Relaxed structures from a DFT study of B on C's site at the C core of the Frank partial of vacancy type in SiC (P63mc)

They can include metastable forms and reference structures, such as a clean host or a free molecule. Learned potentials proposed many of the starting structures, and made any amorphous part.

Carriers that the clean core traps (360 C and 360 Si atoms, charge -2), relaxed in r2SCAN:
720
Lattice="15.9459 -19.0004 0.0069 16.0182 19.0004 0.1043 0 0 12.3107" pbc="T T T"
C 14.195 -6.486 0.045
Si 24.799 -8.034 0.066
C 19.481 -6.546 0.062
Si 15.982 -5.927 0.059
Si 21.237 -5.86 0.066
C 16.029 -4.058 0.087
C 21.251 -4 0.079
C 10.707 -3.708 0.061
Si 17.795 -3.434 0.087
Si 12.548 -3.335 0.09
C 17.867 -1.564 0.11
Si 16.131 -0.933 0.128
Si 21.35 -0.899 0.1
C 16.11 0.931 0.146
C 21.238 0.919 0.137
Si 19.526 1.543 0.129
C 8.985 2.864 0.113
C 14.288 3.411 0.141
C 19.488 3.419 0.113
Si 10.731 3.747 0.142
Si 21.257 3.966 0.103
Si 16.032 4.055 0.125
C 10.688 5.606 0.108
Si 7.118 5.748 0.063
C 21.278 5.84 0.091
C 16.009 5.931 0.105
Si 12.458 6.377 0.108
Si 17.774 6.566 0.097
C 7.128 7.655 0.063
C 12.468 8.255 0.091
C 17.768 8.462 0.083
Si 10.66 8.686 0.084
Si 15.993 9.077 0.085
C 10.663 10.566 0.069
C 12.687 -1.51 0.165
Si 10.978 -0.869 0.219
Si 14.382 1.551 0.177
C 11.037 0.919 0.276
Si 9.218 1.023 0.388
Si 6.352 0.229 1.224
C 7.997 -3.32 1.407
Si 4.456 -2.308 1.426
C 4.493 -0.358 1.354
Si 0.788 0.322 1.449
C 16.787 -16.753 1.487
C 18.621 -14.2 1.525
C 13.24 -14.034 1.518
Si 15.033 -13.488 1.524
Si 20.407 -13.518 1.549
C 15.046 -11.568 1.547
C 9.733 -11.098 1.528
Si 13.288 -10.822 1.542
C 7.945 -8.389 1.507
Si 11.514 -8.148 1.542
C 6.165 -5.677 1.481
Si 7.97 -5.227 1.465
C 2.629 -2.903 1.457
C 6.348 2.285 1.48
Si 2.663 2.877 1.478
C 20.403 -11.588 1.573
Si 18.609 -10.995 1.562
C 18.599 -9.096 1.578
C 13.267 -8.927 1.556
C 23.925 -8.746 1.603
Si 16.83 -8.455 1.574
Si 22.119 -8.302 1.593
C 16.844 -6.566 1.595
C 22.118 -6.437 1.604
C 11.519 -6.264 1.556
Si 18.611 -5.933 1.603
Si 13.339 -5.831 1.586
Si 23.866 -5.702 1.605
C 18.644 -4.064 1.622
C 13.396 -3.982 1.625
C 23.842 -3.888 1.608
Si 15.182 -3.416 1.631
Si 20.398 -3.398 1.621
Si 9.816 -3.012 1.603
Si 25.487 -2.952 1.606
C 29.113 -2.933 1.597
C 20.484 -1.545 1.638
Si 24.218 -1.067 1.601
Si 18.73 -0.932 1.649
C 30.903 -0.306 1.579
C 25.291 0.466 1.567
Si 27.188 0.526 1.586
C 27.376 2.523 1.604
Si 29.187 3.024 1.604
Si 8.036 3.308 1.627
C 22.097 3.349 1.642
Si 23.885 3.782 1.612
C 8.029 5.219 1.614
C 23.937 5.642 1.616
C 13.37 5.842 1.65
C 18.64 5.929 1.637
Si 25.756 5.996 1.622
Si 9.777 6.1 1.639
Si 15.127 6.536 1.642
Si 20.421 6.495 1.629
C 9.798 7.983 1.625
Si 7.983 8.378 1.604
C 15.123 8.423 1.627
C 20.418 8.385 1.619
Si 23.995 8.715 1.618
Si 13.33 8.945 1.626
Si 18.658 9.071 1.619
C 13.319 10.844 1.611
C 18.642 10.973 1.607
Si 11.509 11.307 1.607
Si 22.203 11.409 1.605
Si 16.859 11.632 1.607
C 11.495 13.22 1.6
C 16.842 13.554 1.594
Si 13.216 14.095 1.597
Si 18.638 14.171 1.585
Si 14.971 16.757 1.58
C 15.272 -1.553 1.667
Si 13.548 -0.914 1.7
C 13.558 0.928 1.728
C 18.671 0.928 1.668
Si 22.193 1.48 1.685
Si 16.948 1.561 1.68
C 11.675 3.322 1.692
C 16.89 3.439 1.664
Si 13.408 3.991 1.677
Si 18.645 4.049 1.652
C 9.947 -1.179 1.789
Si 11.823 1.507 1.788
C 8.76 -0.07 2.037
C 7.281 -0.562 2.607
Si 7.179 -2.513 2.901
Si 3.564 0.304 2.928
C 14.048 -16.691 3.034
Si 15.873 -16.099 3.032
Si 8.847 -7.853 3.045
C 8.832 -5.951 3.022
Si 5.312 -4.951 3.013
C 5.346 -3.005 2.974
C 1.722 -0.326 2.974
C 3.588 2.237 3.007
Si 5.403 2.908 3.028
C 15.918 -14.172 3.058
Si 17.714 -13.556 3.068
Si 12.384 -13.298 3.061
C 17.72 -11.636 3.095
C 12.389 -11.38 3.078
Si 15.944 -10.968 3.09
Si 21.266 -10.883 3.121
Si 10.638 -10.572 3.069
C 15.937 -9.072 3.107
C 21.253 -8.996 3.127
C 10.601 -8.677 3.075
Si 14.179 -8.364 3.101
Si 19.474 -8.432 3.122
Si 24.799 -8.034 3.144
C 14.195 -6.486 3.123
C 19.481 -6.546 3.139
C 24.8 -6.167 3.144
Si 15.982 -5.927 3.136
Si 21.237 -5.86 3.144
Si 10.66 -5.573 3.094
Si 26.519 -5.25 3.145
C 10.707 -3.707 3.138
Si 22.991 -3.305 3.148
C 26.491 -3.327 3.144
Si 28.159 -2.322 3.136
C 23.15 -1.42 3.147
C 28.082 -0.271 3.126
Si 29.961 0.353 3.122
Si 24.454 1.261 3.094
C 24.712 3.1 3.144
Si 26.543 3.318 3.147
C 5.385 4.871 3.08
Si 7.118 5.748 3.141
C 7.128 7.655 3.141
C 10.663 10.566 3.146
C 21.304 10.842 3.145
C 15.974 10.981 3.149
Si 14.174 11.556 3.148
Si 19.539 11.582 3.143
C 14.148 13.495 3.137
C 19.529 13.504 3.127
Si 15.928 14.188 3.131
C 15.906 16.116 3.118
Si 17.727 16.75 3.1
C 16.029 -4.058 3.165
C 21.251 -4 3.156
Si 17.795 -3.434 3.165
Si 12.548 -3.335 3.168
C 17.867 -1.564 3.188
C 12.687 -1.51 3.242
Si 16.131 -0.933 3.205
Si 21.35 -0.899 3.177
C 16.11 0.931 3.224
C 21.238 0.919 3.215
Si 19.526 1.543 3.206
C 8.985 2.865 3.191
C 14.288 3.411 3.219
C 19.488 3.419 3.19
Si 10.731 3.747 3.22
Si 21.257 3.966 3.181
Si 16.032 4.055 3.202
C 26.609 5.251 3.159
C 10.688 5.606 3.185
C 21.278 5.84 3.169
C 16.009 5.931 3.183
Si 23.079 6.316 3.157
Si 12.458 6.377 3.185
Si 17.774 6.566 3.175
C 23.078 8.199 3.156
C 12.468 8.255 3.169
C 17.768 8.462 3.161
Si 10.66 8.686 3.162
Si 21.323 8.947 3.156
Si 15.993 9.077 3.162
Si 10.978 -0.869 3.297
Si 14.382 1.551 3.255
C 11.037 0.919 3.354
Si 9.218 1.023 3.465
Si 6.352 0.229 4.301
C 4.493 -0.358 4.431
Si 7.97 -5.227 4.543
C 7.997 -3.319 4.485
C 2.629 -2.903 4.535
Si 4.456 -2.308 4.503
Si 0.788 0.322 4.527
C 16.787 -16.753 4.564
C 18.621 -14.2 4.603
C 13.24 -14.034 4.596
Si 15.033 -13.488 4.602
Si 20.407 -13.518 4.626
C 15.046 -11.568 4.625
C 9.733 -11.098 4.605
Si 18.609 -10.995 4.64
Si 13.288 -10.822 4.62
C 13.267 -8.927 4.634
C 7.945 -8.389 4.585
Si 11.514 -8.148 4.619
C 11.519 -6.264 4.633
C 6.165 -5.677 4.558
C 25.291 0.466 4.644
C 6.348 2.285 4.557
Si 2.663 2.877 4.556
C 20.403 -11.588 4.651
C 18.599 -9.096 4.656
C 23.925 -8.746 4.68
Si 16.83 -8.455 4.652
Si 22.119 -8.302 4.671
C 16.844 -6.566 4.673
C 22.118 -6.437 4.681
Si 18.611 -5.933 4.68
Si 13.339 -5.831 4.663
Si 23.866 -5.702 4.683
C 18.644 -4.064 4.7
C 13.396 -3.982 4.703
C 23.842 -3.888 4.686
Si 15.182 -3.416 4.708
Si 20.398 -3.398 4.699
Si 9.816 -3.012 4.681
Si 25.487 -2.952 4.684
C 29.113 -2.933 4.674
C 15.272 -1.553 4.745
C 20.484 -1.545 4.716
Si 24.218 -1.067 4.678
Si 18.73 -0.932 4.727
C 30.903 -0.306 4.656
Si 27.188 0.526 4.664
C 18.671 0.928 4.746
C 27.376 2.523 4.682
Si 29.187 3.024 4.682
Si 8.036 3.308 4.705
C 22.097 3.349 4.72
C 16.89 3.439 4.742
Si 23.885 3.782 4.689
Si 18.645 4.049 4.729
C 8.029 5.219 4.692
C 23.937 5.642 4.693
C 13.37 5.842 4.727
C 18.64 5.929 4.715
Si 25.756 5.996 4.7
Si 9.777 6.1 4.717
Si 15.127 6.536 4.72
Si 20.422 6.495 4.707
C 9.798 7.983 4.702
Si 7.983 8.378 4.682
C 15.123 8.423 4.704
C 20.418 8.385 4.696
Si 23.995 8.715 4.696
Si 13.33 8.945 4.704
Si 18.658 9.071 4.697
C 13.319 10.844 4.689
C 18.642 10.973 4.685
Si 11.509 11.307 4.684
Si 22.203 11.409 4.683
Si 16.859 11.632 4.685
C 11.495 13.22 4.678
C 16.842 13.554 4.672
Si 13.216 14.095 4.675
Si 18.638 14.171 4.662
Si 14.971 16.757 4.658
Si 13.548 -0.914 4.778
C 13.558 0.928 4.806
Si 22.193 1.48 4.762
Si 16.948 1.561 4.758
C 11.675 3.322 4.769
Si 13.408 3.991 4.755
C 9.947 -1.179 4.867
Si 11.823 1.507 4.866
C 8.76 -0.07 5.115
C 7.281 -0.562 5.685
Si 7.179 -2.513 5.979
Si 3.564 0.304 6.006
C 14.048 -16.691 6.112
Si 15.873 -16.099 6.11
C 15.918 -14.172 6.136
Si 17.714 -13.556 6.146
Si 12.384 -13.298 6.138
Si 10.638 -10.572 6.147
Si 8.847 -7.853 6.123
C 8.832 -5.951 6.1
Si 5.312 -4.951 6.09
C 5.346 -3.005 6.052
C 1.722 -0.326 6.052
C 3.588 2.237 6.085
Si 5.403 2.908 6.106
C 17.72 -11.636 6.172
C 12.389 -11.38 6.155
Si 15.944 -10.968 6.168
Si 21.266 -10.883 6.198
C 15.937 -9.072 6.185
C 21.253 -8.996 6.205
C 10.601 -8.677 6.153
Si 14.179 -8.364 6.179
Si 19.474 -8.432 6.2
Si 24.799 -8.034 6.221
C 14.195 -6.486 6.2
C 19.481 -6.546 6.217
C 24.8 -6.167 6.221
Si 15.982 -5.927 6.214
Si 21.237 -5.86 6.221
Si 10.66 -5.572 6.172
Si 26.519 -5.25 6.223
C 16.029 -4.058 6.242
C 21.251 -4 6.234
C 10.707 -3.707 6.216
Si 17.795 -3.434 6.243
Si 12.548 -3.335 6.246
Si 22.991 -3.305 6.225
C 26.491 -3.327 6.222
Si 28.159 -2.322 6.213
C 23.15 -1.42 6.224
C 28.082 -0.271 6.203
Si 29.961 0.353 6.2
Si 24.454 1.261 6.172
C 24.712 3.1 6.222
Si 26.543 3.318 6.225
C 5.385 4.871 6.158
C 26.609 5.251 6.237
Si 7.118 5.748 6.219
C 21.278 5.84 6.246
Si 23.079 6.316 6.235
C 7.128 7.655 6.218
C 23.078 8.199 6.234
C 12.468 8.255 6.246
C 17.768 8.462 6.239
Si 10.66 8.686 6.239
Si 21.323 8.947 6.233
Si 15.993 9.077 6.24
C 10.663 10.566 6.224
C 21.304 10.842 6.223
C 15.974 10.981 6.227
Si 14.174 11.556 6.225
Si 19.539 11.582 6.221
C 14.148 13.495 6.215
C 19.529 13.504 6.204
Si 15.928 14.188 6.209
C 15.906 16.116 6.196
Si 17.727 16.75 6.178
C 17.867 -1.564 6.265
C 12.687 -1.51 6.32
Si 16.131 -0.933 6.283
Si 21.35 -0.899 6.255
C 16.11 0.931 6.302
C 21.238 0.919 6.292
Si 19.526 1.543 6.284
Si 14.382 1.551 6.332
C 8.985 2.865 6.269
C 14.288 3.411 6.297
C 19.488 3.419 6.268
Si 10.731 3.747 6.298
Si 21.257 3.966 6.258
Si 16.032 4.055 6.28
C 10.688 5.606 6.263
C 16.009 5.931 6.261
Si 12.458 6.377 6.263
Si 17.774 6.566 6.252
Si 10.978 -0.869 6.375
C 11.037 0.919 6.431
Si 9.219 1.023 6.543
Si 6.352 0.229 7.379
C 4.493 -0.358 7.509
C 16.787 -16.753 7.642
C 6.165 -5.677 7.636
Si 7.97 -5.227 7.62
C 7.997 -3.319 7.562
C 2.629 -2.903 7.613
Si 4.456 -2.308 7.581
Si 0.788 0.322 7.605
C 6.348 2.285 7.635
Si 2.663 2.877 7.634
C 18.621 -14.2 7.681
C 13.24 -14.034 7.674
Si 15.033 -13.488 7.679
Si 20.407 -13.518 7.704
C 15.046 -11.568 7.702
C 20.403 -11.588 7.729
C 9.733 -11.098 7.683
Si 18.609 -10.995 7.718
Si 13.288 -10.822 7.698
C 18.599 -9.096 7.733
C 13.267 -8.927 7.711
Si 16.83 -8.455 7.73
C 7.945 -8.389 7.662
Si 22.119 -8.302 7.749
Si 11.514 -8.148 7.697
C 11.519 -6.264 7.711
Si 13.339 -5.831 7.741
C 30.903 -0.306 7.734
C 25.291 0.466 7.722
Si 27.188 0.526 7.741
C 16.842 13.554 7.749
Si 18.638 14.171 7.74
Si 14.971 16.757 7.736
C 23.925 -8.746 7.758
C 16.844 -6.566 7.75
C 22.118 -6.437 7.759
Si 18.611 -5.933 7.758
Si 23.866 -5.702 7.76
C 18.644 -4.064 7.777
C 13.396 -3.981 7.78
C 23.842 -3.888 7.763
Si 15.182 -3.416 7.786
Si 20.398 -3.398 7.776
Si 9.816 -3.012 7.758
Si 25.487 -2.952 7.762
C 29.113 -2.933 7.752
C 15.272 -1.553 7.823
C 20.484 -1.545 7.793
Si 24.218 -1.067 7.756
Si 18.73 -0.932 7.804
C 18.671 0.928 7.823
Si 22.193 1.48 7.84
Si 16.948 1.561 7.835
C 27.376 2.523 7.759
Si 29.187 3.024 7.76
Si 8.036 3.308 7.782
C 11.675 3.322 7.847
C 22.097 3.349 7.797
C 16.89 3.439 7.819
Si 23.885 3.782 7.767
Si 13.408 3.991 7.833
Si 18.645 4.049 7.807
C 8.029 5.219 7.77
C 23.937 5.642 7.771
C 13.37 5.842 7.805
C 18.64 5.929 7.792
Si 25.756 5.996 7.777
Si 9.777 6.1 7.795
Si 15.127 6.536 7.798
Si 20.422 6.495 7.784
C 9.798 7.983 7.78
Si 7.983 8.378 7.76
C 15.123 8.423 7.782
C 20.418 8.385 7.774
Si 23.995 8.715 7.774
Si 13.33 8.945 7.782
Si 18.658 9.071 7.775
C 13.319 10.844 7.767
C 18.642 10.973 7.763
Si 11.509 11.307 7.762
Si 22.203 11.409 7.76
Si 16.859 11.632 7.762
C 11.495 13.22 7.755
Si 13.216 14.095 7.753
C 9.947 -1.179 7.944
Si 13.548 -0.914 7.856
C 13.558 0.928 7.883
Si 11.823 1.507 7.944
C 8.76 -0.07 8.192
C 7.281 -0.562 8.763
C 5.346 -3.005 9.129
Si 7.179 -2.513 9.057
C 1.722 -0.326 9.13
Si 3.564 0.304 9.084
C 14.048 -16.691 9.19
Si 15.873 -16.099 9.188
C 15.918 -14.172 9.214
Si 17.714 -13.556 9.223
Si 12.384 -13.298 9.216
C 12.389 -11.38 9.233
Si 15.944 -10.968 9.246
Si 10.638 -10.573 9.224
C 10.601 -8.677 9.23
Si 8.847 -7.853 9.201
C 8.832 -5.951 9.177
Si 10.66 -5.573 9.249
Si 5.312 -4.951 9.168
Si 24.454 1.261 9.25
C 3.588 2.237 9.163
Si 5.403 2.908 9.184
C 5.385 4.871 9.235
C 17.72 -11.636 9.25
Si 21.266 -10.883 9.276
C 15.937 -9.072 9.263
C 21.253 -8.996 9.283
Si 14.179 -8.364 9.256
Si 19.474 -8.432 9.278
Si 24.799 -8.034 9.299
C 14.195 -6.486 9.278
C 19.481 -6.546 9.295
C 24.8 -6.167 9.299
Si 15.982 -5.927 9.292
Si 21.237 -5.86 9.299
Si 26.519 -5.25 9.301
C 16.029 -4.058 9.32
C 21.251 -4 9.312
C 10.707 -3.707 9.294
Si 17.795 -3.434 9.32
Si 12.548 -3.335 9.323
Si 22.991 -3.305 9.303
C 26.491 -3.327 9.299
Si 28.159 -2.322 9.291
C 17.867 -1.564 9.343
C 23.15 -1.42 9.302
Si 21.35 -0.899 9.333
C 28.082 -0.271 9.281
Si 29.961 0.353 9.278
C 8.985 2.865 9.346
C 24.712 3.1 9.3
Si 26.543 3.318 9.303
C 19.488 3.419 9.346
Si 21.257 3.966 9.336
C 26.609 5.251 9.315
C 10.688 5.606 9.341
Si 7.118 5.748 9.296
C 21.278 5.84 9.324
C 16.009 5.931 9.338
Si 23.079 6.316 9.312
Si 12.458 6.377 9.341
Si 17.774 6.566 9.33
C 7.128 7.655 9.296
C 23.078 8.199 9.312
C 12.468 8.255 9.324
C 17.768 8.462 9.316
Si 10.66 8.686 9.317
Si 21.323 8.947 9.311
Si 15.993 9.077 9.318
C 10.663 10.566 9.302
C 21.304 10.842 9.301
C 15.974 10.981 9.304
Si 14.174 11.556 9.303
Si 19.539 11.582 9.299
C 14.148 13.495 9.293
C 19.529 13.504 9.282
Si 15.928 14.188 9.287
C 15.906 16.116 9.274
Si 17.727 16.75 9.256
C 12.687 -1.51 9.398
Si 16.131 -0.933 9.361
C 16.11 0.931 9.379
C 21.238 0.919 9.37
Si 19.526 1.543 9.362
Si 14.382 1.551 9.41
C 14.288 3.411 9.374
Si 10.731 3.747 9.375
Si 16.032 4.055 9.358
Si 10.978 -0.869 9.453
C 11.037 0.919 9.509
Si 9.219 1.024 9.62
Si 6.352 0.229 10.457
C 7.997 -3.32 10.64
C 4.493 -0.358 10.587
C 16.787 -16.753 10.719
C 7.945 -8.389 10.74
C 6.165 -5.677 10.714
Si 7.97 -5.227 10.698
C 2.629 -2.903 10.69
Si 4.456 -2.308 10.659
Si 0.788 0.322 10.682
C 6.348 2.285 10.713
Si 2.663 2.877 10.711
C 18.621 -14.2 10.758
C 13.24 -14.034 10.751
Si 15.033 -13.488 10.757
Si 20.407 -13.518 10.782
C 15.046 -11.568 10.78
C 20.403 -11.588 10.806
C 9.733 -11.098 10.76
Si 18.609 -10.995 10.795
Si 13.288 -10.822 10.775
C 18.599 -9.096 10.811
C 13.267 -8.928 10.789
C 23.925 -8.746 10.836
Si 16.83 -8.455 10.807
Si 22.119 -8.302 10.826
Si 11.514 -8.148 10.775
C 16.844 -6.566 10.828
C 22.118 -6.437 10.837
C 11.519 -6.264 10.789
Si 18.611 -5.933 10.835
Si 13.339 -5.831 10.819
Si 23.866 -5.702 10.838
C 23.842 -3.888 10.841
Si 9.816 -3.012 10.836
Si 25.487 -2.952 10.839
C 29.113 -2.933 10.83
Si 24.218 -1.067 10.834
C 30.903 -0.306 10.812
C 25.291 0.466 10.8
Si 27.188 0.526 10.819
C 27.376 2.523 10.837
Si 29.187 3.024 10.837
Si 23.885 3.782 10.845
C 8.029 5.219 10.847
C 23.937 5.642 10.849
Si 7.983 8.378 10.837
C 13.319 10.844 10.844
C 18.642 10.973 10.84
Si 11.509 11.307 10.84
Si 22.203 11.409 10.838
Si 16.859 11.632 10.84
C 11.495 13.22 10.833
C 16.842 13.554 10.827
Si 13.216 14.095 10.83
Si 18.638 14.171 10.818
Si 14.971 16.757 10.813
C 18.644 -4.064 10.855
C 13.396 -3.982 10.858
Si 15.182 -3.416 10.863
Si 20.398 -3.398 10.854
C 15.272 -1.553 10.9
C 20.484 -1.545 10.871
Si 13.548 -0.914 10.933
Si 18.73 -0.932 10.882
C 18.671 0.928 10.901
Si 22.193 1.48 10.918
Si 16.948 1.561 10.913
Si 8.036 3.308 10.86
C 11.675 3.322 10.925
C 22.097 3.349 10.875
C 16.89 3.439 10.897
Si 13.408 3.991 10.91
Si 18.645 4.049 10.885
C 13.37 5.842 10.883
C 18.64 5.929 10.87
Si 25.756 5.996 10.855
Si 9.777 6.1 10.872
Si 15.127 6.536 10.875
Si 20.421 6.495 10.862
C 9.798 7.983 10.858
C 15.123 8.423 10.86
C 20.418 8.385 10.852
Si 23.995 8.715 10.851
Si 13.33 8.945 10.859
Si 18.658 9.071 10.853
C 9.947 -1.179 11.022
C 13.558 0.928 10.961
Si 11.823 1.507 11.021
C 8.76 -0.07 11.27
C 7.281 -0.562 11.84
Si 7.179 -2.513 12.134
Si 5.312 -4.951 12.246
C 5.346 -3.005 12.207
C 1.722 -0.326 12.207
Si 3.564 0.304 12.161
C 3.588 2.237 12.24
C 14.048 -16.691 12.267
Si 15.873 -16.099 12.265
C 15.918 -14.172 12.291
Si 17.714 -13.556 12.301
Si 12.384 -13.298 12.294
C 17.72 -11.636 12.328
C 12.389 -11.38 12.311
Si 15.944 -10.968 12.323
Si 10.638 -10.573 12.302
C 15.937 -9.072 12.34
C 10.601 -8.677 12.308
Si 14.179 -8.364 12.334
Si 8.847 -7.853 12.278
C 8.832 -5.951 12.255
Si 10.66 -5.573 12.327
Si 24.454 1.261 12.328
Si 5.403 2.908 12.261
C 5.385 4.871 12.313
Si 17.727 16.75 12.333
Si 21.266 -10.883 12.353
C 21.253 -8.996 12.36
Si 19.474 -8.432 12.355
C 24.8 -6.167 12.377
Si 26.519 -5.25 12.378
Si 22.991 -3.305 12.381
C 26.491 -3.327 12.377
Si 28.159 -2.322 12.369
C 23.15 -1.42 12.38
C 28.082 -0.271 12.359
Si 29.961 0.353 12.356
C 24.712 3.1 12.377
Si 26.543 3.318 12.38
C 26.609 5.251 12.392
Si 23.079 6.316 12.39
C 23.078 8.199 12.39
Si 21.323 8.947 12.389
C 21.304 10.842 12.379
C 15.974 10.981 12.382
Si 14.174 11.556 12.381
Si 19.539 11.582 12.376
C 14.148 13.495 12.37
C 19.529 13.504 12.36
Si 15.928 14.188 12.365
C 15.906 16.116 12.351
